Relaxed point defects in SrSnO3 (I4/mcm)

Each is one defect in a periodic cell, named by the atoms that it adds and removes. Nearby atoms may have rearranged, and its site needn't be the most stable one. Unless it was free, the lattice is the bulk crystal's, which may come from another functional.

O in place of one Sr atom (O37Sn12Sr11, charge -1, atomic moments summing to 0.9 μB), loosely relaxed in r2SCAN:
60
Lattice="2.8377 -8.513 -4.1124 8.513 -2.8377 4.1124 -2.8377 -8.513 4.1124" pbc="T T T"
O 2.788 -8.648 -2.065
Sr 2.809 -11.433 -1.961
O 1.152 -13.026 -0.084
O 4.553 -9.635 -0.097
O 1.791 -16.009 -0.008
Sn 2.785 -14.218 0.04
O 4.016 -12.521 0.048
Sn -0.014 -11.358 0.035
Sn 5.701 -11.307 0.009
O 1.714 -10.227 0.026
O 7.453 -10.154 -0.042
Sn 2.835 -8.478 -0.021
Sn 8.37 -8.321 0.045
O 1.092 -7.433 0.008
Sn 0.048 -5.681 -0.006
Sn 5.592 -5.631 -0.027
Sn 2.862 -2.919 -0.024
Sn 0.184 -0.185 0.031
O 6.664 -7.341 0.086
O 1.712 -4.572 0.133
O 6.862 -12.971 0.169
O 1.133 -1.902 0.157
O 4.002 -6.859 0.288
Sr 5.636 -14.119 2.038
Sr 2.889 -11.304 2.04
Sr 8.567 -11.326 2.041
Sr 0.054 -8.532 2.022
Sr 5.652 -2.848 2.043
Sr 2.864 -16.995 2.068
O 5.64 -16.826 2.113
O 2.994 -14.315 2.06
O 8.573 -14.259 2.054
O 5.561 -11.156 2.064
O -0.106 -11.11 2.064
O 2.826 -8.695 2.083
Sr 5.59 -8.497 2.072
O 8.244 -8.47 2.085
O -0.037 -5.68 2.076
Sr 8.48 -5.667 2.09
Sr 2.841 -5.627 2.15
O 5.657 -5.476 2.072
O 2.989 -2.97 2.084
O 7.513 -18.427 3.605
O 7.4 -12.466 3.897
O 1.784 -12.392 4.014
O 4.493 -7.3 4.035
O 1.698 -6.808 4.041
O 6.695 -15.169 4.119
O 4.512 -13.018 4.076
Sn 5.708 -11.353 4.132
Sn 2.817 -8.503 4.142
O 7.356 -6.816 4.145
Sn 5.694 -5.623 4.117
O 6.852 -3.924 4.097
O 1.14 -9.671 4.228
O 6.825 -9.642 4.173
O 4.041 -10.141 4.329
O 7.385 -17.666 4.763
Sr 5.776 -8.358 6.01
O 5.89 -11.607 6.177

O in place of one Sr atom (O37Sn12Sr11, charge -3, atomic moments summing to 0.9 μB), loosely relaxed in r2SCAN:
60
Lattice="2.8377 -8.513 -4.1124 8.513 -2.8377 4.1124 -2.8377 -8.513 4.1124" pbc="T T T"
Sr 2.841 -11.355 -2.051
O 2.649 -8.686 -2.057
O 1.217 -12.996 -0.162
O 4.049 -12.524 -0.218
O 6.827 -7.363 -0.2
O 4.542 -9.686 -0.124
Sn 0.041 -16.929 0.042
Sn 2.836 -14.189 -0.018
Sn 0.023 -11.401 0.039
Sn 5.718 -11.366 -0.007
Sn 2.845 -8.493 -0.033
O 6.859 -13.058 0.059
O 1.723 -10.233 0.076
O 4.07 -6.891 0.113
O 1.219 -1.639 0.129
O 1.791 -15.923 0.154
O 7.393 -10.175 0.209
Sn 8.644 -8.504 0.163
O 1.202 -7.394 0.317
O 1.628 -4.422 0.308
Sr 5.625 -8.476 1.914
Sr 2.94 -17.087 2.035
O 3.103 -13.991 2.01
O 5.483 -11.434 2.039
O 9.54 -9.18 2.03
O -0.129 -5.857 2.032
Sr 2.85 -5.71 2.044
O 5.642 -5.68 2.049
O 5.566 -16.981 2.057
Sr 5.667 -14.254 2.093
O 8.524 -14.118 2.057
Sr 8.564 -11.467 2.077
Sr 2.868 -11.365 2.058
O -0.083 -11.203 2.079
O 3.003 -8.666 2.074
Sr 0.037 -8.522 2.118
O 7.962 -7.823 2.063
O 3.129 -2.768 2.071
O 7.322 -18.265 3.597
O 6.899 -9.689 3.852
Sn 8.625 -8.534 3.949
O 7.421 -12.502 4.04
O 1.731 -6.831 4.023
O 6.9 -4.003 3.972
O 6.803 -15.27 4.07
Sn 2.857 -14.19 4.059
O 1.783 -12.456 4.096
Sn 0.046 -11.39 4.107
Sn 5.743 -11.358 4.101
O 1.206 -9.684 4.068
Sn 2.885 -8.528 4.13
O 4.571 -7.383 4.103
Sn 5.726 -5.69 4.1
O 4.582 -13.038 4.244
O 4.062 -10.211 4.242
O 7.369 -6.842 4.344
Sr 5.832 -8.497 6.033
O 5.991 -11.364 6.161
Sr 2.895 -11.278 6.211
Sr 5.748 -14.023 6.255

O in place of one Sr atom (O37Sn12Sr11, charge +1, atomic moments summing to 0.8 μB), loosely relaxed in r2SCAN:
60
Lattice="2.8377 -8.513 -4.1124 8.513 -2.8377 4.1124 -2.8377 -8.513 4.1124" pbc="T T T"
O 2.681 -8.572 -2.078
Sr 2.849 -11.303 -1.984
O 1.927 -5.355 -1.627
O 1.747 -4.686 -0.328
O 4.491 -9.71 -0.212
O 1.731 -15.918 -0.026
O 1.202 -13.007 0.044
O 3.993 -12.539 0.039
Sn -0.007 -11.36 0.02
Sn 5.67 -11.358 0
O 1.675 -10.2 0.002
Sn 2.808 -8.476 -0.041
Sn 5.667 -5.681 -0.001
Sn 2.836 -14.225 0.056
O 7.352 -10.146 0.12
O 1.162 -1.764 0.134
O 6.896 -12.988 0.178
O 1.082 -7.403 0.2
O 4.101 -6.949 0.215
O 6.933 -7.342 0.329
O 5.474 -16.798 2.031
O 8.709 -14.316 2.031
Sr 8.594 -11.422 2.012
Sr 2.844 -11.348 2.025
O 5.452 -11.237 2.048
O -0.083 -11.086 2.046
Sr 5.513 -8.554 1.977
O 2.867 -3.115 2.016
Sr 2.819 -16.96 2.056
O 3.088 -14.386 2.089
Sr 5.665 -14.147 2.054
O 2.899 -8.727 2.05
Sr 0.038 -8.573 2.114
O 9.032 -8.543 2.11
Sr 2.943 -5.688 2.103
O -0.102 -5.492 2.073
O 5.562 -5.497 2.064
Sr 5.676 -2.876 2.08
O 7.257 -18.293 3.716
O 7.333 -12.531 3.86
O 6.776 -9.64 3.949
O 7.438 -6.866 3.902
O 1.683 -6.834 3.89
Sn 5.73 -17.005 4.028
O 6.835 -15.313 4.009
O 1.74 -12.456 4.003
O 6.874 -4.015 4.049
O 4.517 -13.036 4.137
Sn 5.669 -11.356 4.099
Sn 0.062 -11.328 4.069
Sn -2.811 -8.497 4.108
Sn 2.835 -8.514 4.111
O 4.517 -7.337 4.059
Sn 5.733 -5.7 4.088
O 1.145 -9.639 4.22
Sn 8.437 -8.597 4.208
O 4.014 -10.165 4.343
Sr 5.721 -14.138 6.125
O 5.928 -11.484 6.142
Sr 5.674 -8.482 6.151

O in place of one Sn atom (O37Sn11Sr12, charge +2, atomic moments summing to 1.7 μB), loosely relaxed in r2SCAN:
60
Lattice="2.8377 -8.513 -4.1124 8.513 -2.8377 4.1124 -2.8377 -8.513 4.1124" pbc="T T T"
Sr 5.497 -8.485 -2.136
Sr 2.816 -5.823 -2.046
Sr 2.857 -11.282 -1.917
O 2.803 -8.389 -1.914
O 1.785 -15.857 -0.156
O 4.577 -9.642 -0.072
Sn 2.864 -14.096 0.006
Sn 0.018 -11.368 0.002
Sn 5.75 -11.304 0.008
O 7.51 -10.307 0.007
Sn 8.414 -8.51 -0.007
Sn 0.007 -5.641 0.015
O 1.696 -4.47 -0.033
O 0.738 -1.653 0.04
O 6.918 -12.998 0.129
O 4.078 -12.481 0.09
O 1.682 -10.191 0.115
Sn 2.861 -8.484 0.09
O 3.98 -6.748 0.13
O 1.15 -13.036 0.199
O 1.171 -7.302 0.239
O 6.82 -7.333 0.297
Sr 5.659 -14.246 1.993
O 8.782 -14.193 2.026
Sr 2.95 -11.288 2.048
Sr -0.132 -8.575 1.971
Sr 2.793 -5.618 2.047
O 2.82 -2.849 2.003
O 5.348 -16.94 2.056
O 2.907 -14.4 2.056
Sr 8.671 -11.299 2.119
O -0.274 -11.208 2.067
O 5.614 -11.133 2.056
O 8.647 -8.665 2.068
O 3.017 -8.646 2.118
O -0.086 -5.36 2.06
O 5.634 -5.418 2.101
Sr 5.635 -8.542 2.154
O 7.355 -12.55 3.919
O 7.307 -6.854 3.869
O 1.616 -6.845 3.912
O 7.413 -17.979 3.987
O 6.884 -15.439 3.965
O 4.562 -13.09 3.974
O 1.802 -12.445 3.969
O 0.98 -9.616 4.039
O 8.379 -3.453 3.982
Sn 2.845 -14.186 4.111
Sn 0.108 -11.423 4.062
Sn 5.672 -11.376 4.054
Sn 2.751 -8.542 4.143
Sn 5.639 -5.768 4.118
O 7.058 -3.87 4.135
O 6.86 -9.707 4.23
O 4.452 -7.38 4.248
O 3.977 -10.195 4.263
Sr 5.649 -14.267 6.029
O 5.67 -11.592 6.111
Sr 2.919 -11.346 6.177
Sr 5.772 -8.562 6.182

O in place of one Sn atom (O37Sn11Sr12, charge -2), loosely relaxed in r2SCAN:
60
Lattice="2.8377 -8.513 -4.1124 8.513 -2.8377 4.1124 -2.8377 -8.513 4.1124" pbc="T T T"
Sr 5.308 -8.494 -2.271
Sr 2.768 -11.33 -1.778
O 2.773 -8.192 -1.81
O 1.618 -15.674 -0.192
O 4.465 -9.722 -0.206
O 1.809 -4.615 -0.1
Sn 2.859 -14.173 -0.005
Sn 5.726 -11.308 -0.018
O 7.371 -10.193 0.035
Sn 0.039 -5.633 -0.004
O 4.113 -12.57 0.15
O 1.621 -10.129 0.063
Sn 2.828 -8.438 0.134
O 7.001 -12.949 0.215
O 1.256 -12.859 0.263
O 1.134 -7.306 0.409
O 6.892 -7.249 0.358
O 4.12 -6.845 0.429
O 10.015 -12.736 0.459
O 1.092 -1.736 0.534
Sr -0.037 -14.378 1.779
O 5.332 -16.817 2.027
Sr 5.678 -14.236 1.963
Sr 2.899 -11.317 2.026
Sr 8.783 -11.201 2.004
O 5.486 -11.032 2.005
O -0.059 -5.293 2.041
O 2.912 -3.009 2.03
O 2.827 -14.493 2.071
O 8.702 -14.491 2.05
O -0.361 -11.08 2.056
O 3.004 -8.786 2.111
O 8.707 -8.689 2.064
Sr -0.283 -8.504 2.082
Sr 5.636 -8.508 2.076
Sr 2.839 -5.571 2.084
O 5.765 -5.249 2.108
O 7.365 -12.478 3.687
O 7.369 -6.859 3.744
O 4.503 -13.034 3.798
O 1.709 -12.473 3.845
O 7.179 -18.158 3.884
O 1.723 -6.789 3.895
O 8.463 -4.035 3.866
O 6.812 -15.288 4.044
Sn 5.669 -11.323 3.974
Sn 5.616 -16.974 4.08
Sn 2.833 -14.147 4.108
Sn 8.474 -14.133 4.099
Sn 0.018 -11.416 4.063
O 0.965 -9.611 4.051
O 6.851 -9.623 4.147
Sn 2.745 -8.538 4.12
O 4.473 -7.35 4.051
Sn 5.718 -5.768 4.131
O 3.919 -10.175 4.31
O 5.72 -11.535 5.915
Sr 5.593 -14.147 5.957
Sr 5.78 -8.727 6.304
Sr 3.189 -11.26 6.416

O in place of one Sn atom (O37Sn11Sr12, charge -4), loosely relaxed in r2SCAN:
60
Lattice="2.8377 -8.513 -4.1124 8.513 -2.8377 4.1124 -2.8377 -8.513 4.1124" pbc="T T T"
Sr 2.746 -10.992 -2.292
O 2.785 -8.285 -1.892
O 3.939 -12.43 -0.232
O 1.596 -10.165 -0.217
O 4.516 -9.709 -0.231
O 1.651 -15.643 0.006
Sn 2.873 -14.117 -0.041
Sn 5.691 -11.395 -0.03
Sn 0.006 -5.59 0.004
O 1.781 -4.557 0.027
Sn 2.813 -8.493 0.059
Sn 5.715 -5.633 0.065
O 6.657 -13.196 0.207
O 7.296 -10.17 0.233
O 6.752 -7.377 0.168
O 4.047 -6.82 0.198
O 1.189 -12.923 0.285
O 1.129 -7.324 0.343
O 1.485 -1.669 0.254
O 9.337 -12.685 0.604
Sr 2.566 -16.995 1.833
Sr 2.707 -11.386 1.839
Sr 0.009 -14.392 1.873
Sr 5.591 -8.661 1.889
O 8.35 -14.827 2.044
O 5.242 -11.279 2.007
O -0.022 -11.04 2
O 2.913 -8.891 2.041
O -0.23 -5.507 2.008
O 5.508 -16.734 2.061
O 3.069 -14.258 2.067
O 8.767 -8.518 2.105
Sr 2.881 -5.622 2.069
O 5.552 -5.357 2.122
O 3.293 -3.065 2.095
Sr 5.652 -14.185 2.197
Sr 8.726 -11.029 2.156
Sr -0.055 -8.491 2.339
Sr 5.939 -2.774 2.356
O 7.315 -12.565 3.491
O 4.473 -7.435 3.704
O 7.543 -3.849 3.722
O 1.743 -12.522 3.781
O 6.882 -9.638 3.781
O 1.671 -6.871 3.822
O 7.4 -6.715 3.943
O 7.164 -18.107 3.983
Sn 8.455 -14.184 4.029
Sn 5.718 -11.344 4.001
Sn 0.143 -11.399 4.141
Sn 2.865 -8.54 4.145
Sn 5.548 -5.843 4.149
Sn 5.634 -16.911 4.152
O 4.567 -13.046 4.216
O 1.239 -9.662 4.193
O 6.715 -15.184 4.299
O 4.092 -10.128 4.474
O 6.119 -11.405 5.925
Sr 5.855 -13.891 6.355
Sr 5.809 -8.922 6.366

O in place of one Sn atom (O37Sn11Sr12, charge +1, atomic moments summing to 2.6 μB), loosely relaxed in r2SCAN:
60
Lattice="2.8377 -8.513 -4.1124 8.513 -2.8377 4.1124 -2.8377 -8.513 4.1124" pbc="T T T"
Sr 5.486 -8.486 -2.118
Sr 2.822 -5.829 -2.053
O 2.766 -8.353 -1.868
Sr 2.871 -11.279 -1.84
O 4.556 -9.663 -0.101
Sn 2.858 -14.105 0.006
Sn 0.019 -11.373 -0.004
Sn 5.763 -11.301 0.008
O 7.519 -10.296 -0.023
Sn 8.42 -8.498 -0.004
Sn 0.015 -5.629 0.005
O 1.722 -4.496 -0.041
O 4.099 -12.507 0.13
O 1.68 -10.197 0.137
Sn 2.846 -8.475 0.114
O 0.715 -1.815 0.085
O 1.159 -13.036 0.218
O 6.953 -12.977 0.187
O 3.989 -6.752 0.156
O 1.163 -7.291 0.293
O 6.823 -7.324 0.312
O 2.87 -14.435 2.049
O 8.822 -14.297 2.029
Sr 5.66 -14.241 1.985
O 5.619 -11.09 2.043
Sr -0.202 -8.583 1.958
O 2.817 -2.894 2.017
O 5.336 -16.902 2.055
Sr 2.962 -11.283 2.067
Sr 8.667 -11.294 2.11
O -0.287 -11.196 2.06
O 8.694 -8.694 2.055
O 3.025 -8.647 2.12
Sr 2.811 -5.611 2.052
O 5.622 -5.379 2.099
O -0.099 -5.32 2.063
Sr 5.632 -8.519 2.164
O 7.358 -12.58 3.833
O 7.285 -6.886 3.774
O 7.421 -17.959 3.945
O 4.523 -13.073 3.895
O 1.612 -6.835 3.897
O 6.874 -15.424 3.973
O 1.782 -12.432 3.954
Sn 5.681 -11.365 4.039
O -1.041 -7.364 3.958
Sn 2.835 -14.175 4.107
Sn 0.083 -11.406 4.067
O 0.944 -9.593 4.051
Sn 2.733 -8.534 4.136
Sn 5.665 -5.755 4.122
O 3.957 -10.164 4.242
O 6.88 -9.678 4.18
O 4.434 -7.349 4.226
O 7.042 -3.906 4.188
O 8.399 -3.543 4.157
Sr 5.637 -14.188 6.01
O 5.703 -11.569 6.003
Sr 5.779 -8.561 6.141
Sr 3.033 -11.343 6.197

O in place of one Sn atom (O37Sn11Sr12, charge -1, atomic moments summing to 0.9 μB), loosely relaxed in r2SCAN:
60
Lattice="2.8377 -8.513 -4.1124 8.513 -2.8377 4.1124 -2.8377 -8.513 4.1124" pbc="T T T"
Sr 5.401 -8.463 -2.212
Sr 2.754 -11.397 -1.776
O 2.713 -8.247 -1.848
O 4.453 -9.715 -0.201
O 1.636 -15.717 -0.137
O 1.776 -4.555 -0.102
Sn 2.864 -14.198 0.005
Sn 5.706 -11.316 -0.031
O 7.333 -10.177 -0.001
Sn 0.02 -5.61 -0.009
O 4.099 -12.571 0.131
O 1.638 -10.165 0.091
Sn 2.811 -8.47 0.114
O 1.242 -12.89 0.25
O 7.017 -12.932 0.203
O 1.142 -7.287 0.344
O 6.877 -7.267 0.327
O 4.073 -6.831 0.299
O 10.097 -12.66 0.467
O 1.003 -1.655 0.536
Sr -0.043 -14.409 1.785
O 5.351 -16.809 2.018
O 8.712 -14.427 2.037
Sr 5.694 -14.22 1.982
Sr 2.907 -11.333 2.038
Sr 8.699 -11.191 2.022
O 5.506 -11.065 2.006
Sr 5.634 -8.535 2.049
Sr 2.815 -5.598 2.038
O -0.065 -5.354 2.044
O 2.849 -2.997 2.013
O 2.87 -14.455 2.076
O -0.345 -11.074 2.075
O 2.999 -8.762 2.102
O 8.676 -8.655 2.056
Sr -0.243 -8.483 2.083
O 5.745 -5.286 2.124
O 7.373 -12.492 3.705
O 4.526 -13.047 3.845
O 7.426 -6.76 3.823
O 7.152 -18.203 3.891
O 1.754 -12.454 3.917
O 1.739 -6.796 3.883
O 8.461 -3.931 3.925
O 6.831 -15.309 4.044
Sn 5.681 -11.331 3.99
Sn 5.617 -16.985 4.067
Sn 2.845 -14.153 4.112
Sn 8.483 -14.141 4.108
Sn 0.064 -11.416 4.064
O 0.97 -9.607 4.079
O 6.838 -9.599 4.117
Sn 2.763 -8.535 4.117
O 4.498 -7.391 4.06
Sn 5.683 -5.794 4.126
O 3.927 -10.189 4.298
Sr 5.624 -14.162 5.947
O 5.76 -11.54 5.928
Sr 5.763 -8.757 6.322
Sr 3.131 -11.271 6.369

O in place of one Sn atom (O37Sn11Sr12, charge -3, atomic moments summing to 0.9 μB), loosely relaxed in r2SCAN:
60
Lattice="2.8377 -8.513 -4.1124 8.513 -2.8377 4.1124 -2.8377 -8.513 4.1124" pbc="T T T"
Sr 5.292 -8.503 -2.327
Sr 2.779 -11.256 -2.105
O 2.755 -8.21 -1.865
O 1.622 -10.169 -0.165
O 4.485 -9.71 -0.228
O 1.634 -15.666 -0.086
O 4.004 -12.49 -0.097
Sn 2.865 -14.151 -0.02
Sn 5.699 -11.355 -0.012
Sn 0.02 -5.603 0.001
Sn 5.693 -5.639 0.05
O 1.821 -4.622 -0.013
Sn 2.798 -8.474 0.076
O 6.815 -13.082 0.247
O 7.316 -10.169 0.188
O 1.23 -12.905 0.28
O 6.82 -7.312 0.285
O 4.073 -6.844 0.326
O 1.319 -1.756 0.292
O 1.096 -7.334 0.365
O 9.553 -12.639 0.522
Sr -0.021 -14.368 1.828
Sr 2.742 -11.384 1.908
Sr 5.587 -8.617 1.933
O 5.451 -16.751 2.039
O 8.536 -14.716 2.026
O 5.289 -11.208 2.013
O -0.105 -11.084 2.012
O -0.178 -5.393 2.021
O 2.994 -14.343 2.082
Sr 5.646 -14.202 2.126
Sr 8.724 -11.071 2.145
O 2.897 -8.881 2.061
O 8.759 -8.554 2.082
Sr 2.881 -5.605 2.099
O 5.662 -5.28 2.14
O 3.189 -3.048 2.089
Sr -0.122 -8.524 2.256
Sr 5.854 -2.738 2.259
O 7.327 -12.554 3.548
O 4.45 -7.391 3.77
O 1.684 -6.839 3.842
O 7.757 -3.788 3.783
O 7.142 -18.157 3.913
O 1.752 -12.479 3.869
O 6.855 -9.607 3.873
O 7.424 -6.725 3.897
Sn 8.479 -14.173 4.039
Sn 5.705 -11.34 3.996
Sn 5.624 -16.936 4.112
O 4.554 -13.051 4.093
Sn 0.068 -11.411 4.114
Sn 2.812 -8.535 4.126
Sn 5.606 -5.827 4.135
O 6.769 -15.239 4.199
O 1.138 -9.654 4.162
O 4.038 -10.134 4.42
O 6.024 -11.452 5.925
Sr 5.778 -13.995 6.209
Sr 5.787 -8.889 6.322

Sr in place of one O atom (O35Sn12Sr13, charge +2), relaxed in r2SCAN:
60
Lattice="2.8377 -8.513 -4.1124 8.513 -2.8377 4.1124 -2.8377 -8.513 4.1124" pbc="T T T"
Sr 2.844 -11.394 -2.18
O 2.87 -7.986 -2.077
Sr 2.944 -5.623 -0.854
O 4.608 -9.575 -0.25
O 1.565 -15.769 -0.204
O 4.107 -12.458 -0.154
O 1.749 -10.13 -0.235
Sn 2.838 -14.047 -0.108
Sn 0.107 -11.302 -0.119
Sn 5.736 -11.247 0.006
Sn 2.93 -8.521 0.024
O 1.192 -1.637 0.124
O 6.918 -12.941 0.184
O 1.33 -7.202 0.22
O 9.759 -12.509 0.283
O 7.409 -10.142 0.261
O 6.938 -7.285 0.273
O 1.577 -4.307 0.431
O 4.2 -6.916 0.544
Sr -0.001 -14.19 0.717
Sr 2.768 -16.893 1.893
O 5.376 -16.839 1.975
O 8.686 -14.51 1.965
Sr 5.744 -14.215 1.97
O -0.004 -11.606 2.032
O 5.41 -11.203 2.022
O 2.881 -8.857 2.035
Sr 5.605 -8.541 2.001
O 9.087 -8.519 2.019
Sr -0.011 -8.394 1.99
O -0.325 -5.553 1.959
O 2.59 -14.266 2.111
Sr 2.853 -11.392 2.074
Sr 8.675 -11.214 2.128
O 5.804 -5.262 2.093
O 3.163 -2.717 2.088
Sr 2.963 -5.503 2.333
O 7.209 -18.324 3.51
O 7.308 -6.89 3.753
O 6.956 -15.443 3.897
O 4.624 -13.085 3.91
O 7.433 -12.527 3.908
O 6.935 -9.744 3.902
O 4.415 -7.244 3.927
O 1.601 -6.78 3.945
Sn 5.623 -17.017 4.01
Sn 5.701 -11.386 4.025
O 1.071 -9.551 3.965
Sn 2.786 -8.5 4.038
O 1.702 -12.485 4.122
Sn 8.519 -8.46 4.065
Sn 5.741 -5.619 4.076
Sn 2.957 -14.15 4.203
Sn 0.047 -11.242 4.171
O 4.068 -10.115 4.325
Sr 5.626 -8.548 5.733
Sr 5.792 -14.246 6.029
O 5.854 -11.631 6.059
Sr 2.856 -11.289 6.221
Sn 5.678 -11.404 8.103

Sr in place of one O atom (O35Sn12Sr13, charge +4), loosely relaxed in r2SCAN:
60
Lattice="2.8377 -8.513 -4.1124 8.513 -2.8377 4.1124 -2.8377 -8.513 4.1124" pbc="T T T"
Sr 2.024 -9.41 -1.93
O 4.119 -9.734 -0.581
O 1.353 -7.495 -0.347
O 7.133 -9.984 -0.171
Sn 5.528 -11.26 -0.055
Sn 0.069 -5.794 -0.079
Sn 2.818 -14.312 0.031
O 4.082 -12.682 0.024
Sn -0.001 -11.297 0.01
Sn 2.745 -2.815 -0.002
O 1.258 -12.964 0.106
O 4.02 -6.861 0.078
O 1.61 -15.95 0.186
O 6.917 -12.829 0.225
O 1.654 -4.58 0.168
O 6.925 -7.21 0.262
O 1.587 -10.043 0.437
O 0.982 -1.616 0.391
Sn 2.953 -8.465 0.489
Sr 7.918 -11.068 1.863
Sr 5.626 -14.153 2.026
O 5.391 -10.965 1.964
O 8.668 -8.548 1.991
O -0.157 -5.896 2.011
Sr 0.239 -3.498 1.973
O 2.871 -3.02 2.049
Sr 5.455 -2.86 2.014
Sr 2.948 -17.005 2.08
O 5.443 -16.771 2.092
O 2.91 -14.367 2.069
Sr 0.023 -14.055 2.091
O 9.054 -14.101 2.077
Sr 2.818 -11.51 2.084
O -0.342 -11.332 2.079
Sr 0.078 -8.554 2.057
O 5.594 -5.485 2.097
Sr 5.809 -8.276 2.246
Sr 3.013 -5.568 2.245
O 3.336 -8.813 2.33
O 7.25 -12.583 3.643
O 1.621 -6.977 3.82
O 6.932 -15.366 3.911
O 6.932 -9.753 3.93
O 7.412 -18.184 4.03
O 4.406 -12.902 3.974
O 1.557 -12.569 3.954
Sn 5.635 -11.318 4.031
O 7.331 -6.914 3.957
Sn 5.697 -16.972 4.069
Sn 2.828 -14.161 4.121
O 1.188 -9.747 4.123
O 6.799 -3.78 4.072
Sn 5.741 -5.569 4.155
Sn 2.88 -8.524 4.254
O 4.469 -7.153 4.278
O 4.176 -10.055 4.691
Sr 5.618 -14.273 6.004
O 6.137 -11.721 5.957
Sr 5.7 -8.345 6.138
Sn 5.703 -11.31 7.786

Sr in place of one O atom (O35Sn12Sr13, charge +3, atomic moments summing to 0.7 μB), loosely relaxed in r2SCAN:
60
Lattice="2.8377 -8.513 -4.1124 8.513 -2.8377 4.1124 -2.8377 -8.513 4.1124" pbc="T T T"
Sr 2.869 -11.384 -2.148
O 2.854 -8.004 -2.081
Sr 2.896 -5.665 -0.9
O 4.551 -9.637 -0.289
O 1.606 -15.767 -0.182
Sn 2.953 -14.169 -0.1
O 4.048 -12.486 -0.079
O 1.74 -10.201 -0.149
Sn 5.718 -11.271 0.015
Sn 2.907 -8.547 0.022
O 1.207 -1.633 0.115
O 6.916 -12.95 0.21
O 7.38 -10.121 0.21
O 6.934 -7.271 0.218
O 1.304 -7.219 0.225
O 9.745 -12.495 0.272
O 1.581 -4.329 0.431
O 4.212 -6.939 0.468
Sr 0.071 -14.096 0.655
Sr 2.779 -16.945 1.94
O 5.401 -16.838 1.975
O 8.724 -14.519 2.024
O 2.587 -14.241 2.017
Sr 5.718 -14.226 1.966
O 0.009 -11.616 1.96
O 5.417 -11.16 2.023
O 2.927 -8.845 2.032
Sr 5.615 -8.525 1.974
O 9.069 -8.501 2.011
Sr -0.021 -8.427 2
O -0.355 -5.519 2.024
Sr 2.853 -11.382 2.075
Sr 8.651 -11.148 2.081
O 5.782 -5.294 2.094
O 3.148 -2.78 2.098
Sr 5.696 -2.783 2.14
Sr 3.057 -5.517 2.293
O 7.232 -18.299 3.555
O 7.339 -6.853 3.799
O 6.953 -15.395 3.896
O 4.607 -13.067 3.9
O 7.42 -12.412 3.888
O 6.907 -9.693 3.918
O 4.454 -7.256 3.94
O 1.701 -6.814 3.898
Sn 5.634 -17.003 4.015
Sn 8.515 -14.028 3.992
Sn 5.675 -11.354 4.031
O 1.091 -9.582 3.968
Sn 2.816 -8.528 4.038
O 1.671 -12.519 4.093
Sn 8.505 -8.452 4.099
Sn 5.75 -5.623 4.106
Sn 2.946 -14.142 4.183
Sn 0.045 -11.261 4.174
O 4.049 -10.136 4.346
Sr 5.605 -8.553 5.733
Sr 5.743 -14.236 6.057
O 5.849 -11.613 6.076
Sn 5.685 -11.394 8.129

Sr in place of one Sn atom (O36Sn11Sr13, charge -2), loosely relaxed in r2SCAN:
60
Lattice="2.8377 -8.513 -4.1124 8.513 -2.8377 4.1124 -2.8377 -8.513 4.1124" pbc="T T T"
Sr 2.838 -8.513 -4.108
Sr 2.815 -5.743 -2.089
Sr 2.722 -11.31 -2.02
O 2.576 -8.273 -1.849
O 4.513 -9.678 -0.239
O 1.911 -15.796 -0.078
O 1.787 -4.639 -0.084
Sn 2.914 -14.129 -0.017
O 3.939 -12.405 0.007
Sn 5.682 -11.356 -0.023
O 7.35 -10.196 0.014
O 4.002 -6.814 0.032
Sn 0.027 -5.661 0.005
Sn 5.674 -5.676 0.002
Sn 2.884 -2.906 0.009
O 1.651 -10.201 0.057
Sn 2.822 -8.502 0.083
O 6.713 -13.107 0.227
O 1.163 -13.02 0.232
O 6.782 -7.37 0.228
O 1.247 -1.891 0.308
O 1.156 -7.325 0.404
Sr 2.814 -16.99 1.998
O 5.383 -16.77 2.046
Sr 2.844 -11.315 2.039
Sr 8.566 -11.275 2.021
O 5.454 -11.147 2.028
Sr 2.87 -5.657 2.001
O -0.119 -5.354 2.036
O 8.629 -14.508 2.081
O 3.019 -14.342 2.063
Sr 5.642 -14.208 2.113
O -0.16 -11.17 2.052
O 3.058 -8.717 2.089
O 8.674 -8.698 2.065
Sr -0.059 -8.593 2.092
Sr 5.666 -8.549 2.078
O 5.494 -5.522 2.054
O 3.127 -3.094 2.071
Sr 5.7 -2.871 2.124
O 7.358 -12.537 3.719
O 7.26 -17.979 3.803
O 1.729 -12.496 3.887
O 1.8 -6.755 3.891
O 7.346 -6.848 3.882
Sn 5.688 -11.363 4.035
Sn 5.628 -16.959 4.109
Sn 8.484 -14.203 4.113
O 4.511 -13.053 4.084
O 1.158 -9.666 4.103
O 6.861 -9.665 4.061
Sn 2.828 -8.509 4.139
O 4.571 -7.46 4.11
Sn 5.597 -5.736 4.134
O 6.725 -15.227 4.2
O 6.603 -4.071 4.194
O 3.995 -10.188 4.352
O 5.926 -11.589 5.967
Sr 5.788 -8.554 6.137
Sr 5.697 -14.12 6.209
